Relaxed structures: Im-3m Fe(110) on Fm-3m Cu(110)

9 cells of Fe(110) on 6 of Cu(110), with [1-11] along [1-1-4]; the film is strained by +2.1% and +2.1% in the plane and −2.3% along its normal. The learned potential PET-MAD placed the film on the substrate, for up to three pairs of terminations. DFT then relaxed up to 6 Å on each side of the interface, with the rest of the substrate held and the rest of the film rigid, and the same atoms of each slab alone.

The interface (Cu60Fe54), relaxed in r2SCAN+rVV10:
114
Lattice="2.5239 7.1388 0 -7.5718 0 0 0 0 38.4" pbc="T T F"
Cu -6.306 1.783 7.685
Cu -3.782 1.783 7.685
Cu -1.258 1.783 7.685
Cu -3.782 5.352 7.685
Cu -1.258 5.352 7.685
Cu 1.266 5.352 7.685
Cu -5.044 3.568 8.82
Cu -2.52 3.568 8.82
Cu 0.004 3.568 8.82
Cu -5.044 7.137 8.82
Cu -2.52 7.137 8.82
Cu 0.004 7.137 8.82
Cu -6.305 1.785 10.117
Cu -3.781 1.785 10.117
Cu -1.257 1.785 10.117
Cu -3.781 5.354 10.117
Cu -1.257 5.354 10.117
Cu 1.267 5.354 10.117
Cu -7.57 0 11.352
Cu -5.047 0 11.352
Cu -2.523 0 11.352
Cu -5.046 3.569 11.352
Cu -2.523 3.569 11.352
Cu 0.001 3.569 11.352
Cu -6.31 1.785 12.591
Cu -3.786 1.785 12.591
Cu -1.262 1.785 12.591
Cu -3.786 5.354 12.591
Cu -1.262 5.354 12.591
Cu 1.262 5.354 12.591
Cu -5.048 3.578 13.871
Cu -2.518 3.582 13.88
Cu 0.002 3.578 13.873
Cu -2.531 7.126 13.88
Cu -0.002 7.13 13.871
Cu 2.521 7.13 13.873
Cu -6.312 1.78 15.111
Cu -3.787 1.785 15.082
Cu -1.262 1.79 15.111
Cu -3.789 5.347 15.139
Cu -1.261 5.361 15.139
Cu 1.261 5.354 15.13
Cu -5.074 3.641 16.41
Cu -2.535 3.669 16.433
Cu -0.022 3.658 16.401
Cu -2.516 7.039 16.433
Cu -5.029 7.051 16.4
Cu 0.023 7.068 16.41
Cu -6.33 1.761 17.523
Cu -3.788 1.784 17.456
Cu -1.246 1.809 17.522
Cu 1.26 5.355 17.853
Cu -3.798 5.304 17.974
Cu -1.255 5.403 17.976
Cu -0.206 0.125 18.842
Cu 0.203 3.447 18.843
Cu -5.26 0.165 18.912
Cu -2.698 0.301 18.872
Cu -4.879 3.268 18.871
Cu -2.317 3.401 18.912
Fe -1.383 1.42 20.741
Fe -6.199 2.136 20.738
Fe -2.529 5.348 20.65
Fe -5.385 4.585 20.78
Fe 0.324 6.108 20.776
Fe -4.145 0.605 20.941
Fe -3.435 2.952 20.94
Fe -0.66 3.784 20.963
Fe -4.399 6.909 20.962
Fe -2.779 0.987 22.84
Fe -0.005 1.778 22.789
Fe -4.803 2.568 22.839
Fe 0.838 4.162 22.818
Fe -3.927 4.951 22.782
Fe -1.13 5.743 22.782
Fe 1.675 6.533 22.817
Fe -5.591 0.192 22.86
Fe -1.991 3.363 22.861
Fe -4.205 0.588 24.809
Fe -1.397 1.385 24.806
Fe -6.184 2.171 24.806
Fe -3.377 2.967 24.809
Fe -0.56 3.766 24.798
Fe -5.332 4.554 24.789
Fe -2.529 5.347 24.787
Fe 0.274 6.141 24.789
Fe -4.497 6.928 24.797
Fe -5.614 0.191 26.774
Fe -2.809 0.984 26.774
Fe -0.005 1.778 26.774
Fe -4.772 2.571 26.774
Fe -1.968 3.364 26.774
Fe 0.836 4.157 26.774
Fe -3.931 4.95 26.774
Fe -1.127 5.744 26.774
Fe 1.678 6.537 26.774
Fe -4.212 0.588 28.746
Fe -1.407 1.381 28.746
Fe -6.175 2.174 28.746
Fe -3.37 2.967 28.746
Fe -0.566 3.761 28.746
Fe -5.333 4.554 28.746
Fe -2.529 5.347 28.746
Fe 0.275 6.14 28.746
Fe -4.492 6.933 28.746
Fe -5.614 0.191 30.719
Fe -2.809 0.984 30.719
Fe -0.005 1.778 30.719
Fe -4.772 2.571 30.719
Fe -1.968 3.364 30.719
Fe 0.836 4.157 30.719
Fe -3.931 4.95 30.719
Fe -1.127 5.744 30.719
Fe 1.678 6.537 30.719

The strained slab of Im-3m Fe(110) alone (Fe54), relaxed in r2SCAN+rVV10:
54
Lattice="2.5239 7.1388 0 -7.5718 0 0 0 0 23.04" pbc="T T F"
Fe -4.216 0.582 6.602
Fe -1.411 1.375 6.602
Fe -6.179 2.168 6.602
Fe -3.374 2.962 6.602
Fe -0.57 3.755 6.602
Fe -5.338 4.548 6.602
Fe -2.533 5.341 6.602
Fe 0.271 6.134 6.602
Fe -4.496 6.928 6.602
Fe -5.618 0.185 8.547
Fe -2.814 0.979 8.547
Fe -0.009 1.772 8.547
Fe -4.777 2.565 8.547
Fe -1.972 3.358 8.547
Fe 0.832 4.151 8.547
Fe -3.935 4.945 8.547
Fe -1.131 5.738 8.547
Fe 1.673 6.531 8.547
Fe -4.216 0.582 10.53
Fe -1.412 1.375 10.53
Fe -6.179 2.168 10.53
Fe -3.375 2.962 10.53
Fe -0.57 3.755 10.53
Fe -5.338 4.548 10.53
Fe -2.533 5.341 10.53
Fe 0.271 6.134 10.53
Fe -4.496 6.928 10.53
Fe -5.618 0.185 12.506
Fe -2.814 0.979 12.506
Fe -0.009 1.772 12.506
Fe -4.777 2.565 12.506
Fe -1.972 3.358 12.506
Fe 0.832 4.151 12.506
Fe -3.935 4.945 12.506
Fe -1.131 5.738 12.506
Fe 1.673 6.531 12.506
Fe -4.216 0.582 14.479
Fe -1.412 1.375 14.479
Fe -6.179 2.168 14.479
Fe -3.375 2.962 14.479
Fe -0.57 3.755 14.479
Fe -5.338 4.548 14.479
Fe -2.533 5.341 14.479
Fe 0.271 6.134 14.479
Fe -4.496 6.928 14.479
Fe -5.618 0.185 16.451
Fe -2.814 0.979 16.451
Fe -0.009 1.772 16.451
Fe -4.777 2.565 16.451
Fe -1.972 3.358 16.451
Fe 0.832 4.151 16.451
Fe -3.935 4.945 16.451
Fe -1.131 5.738 16.451
Fe 1.673 6.531 16.451
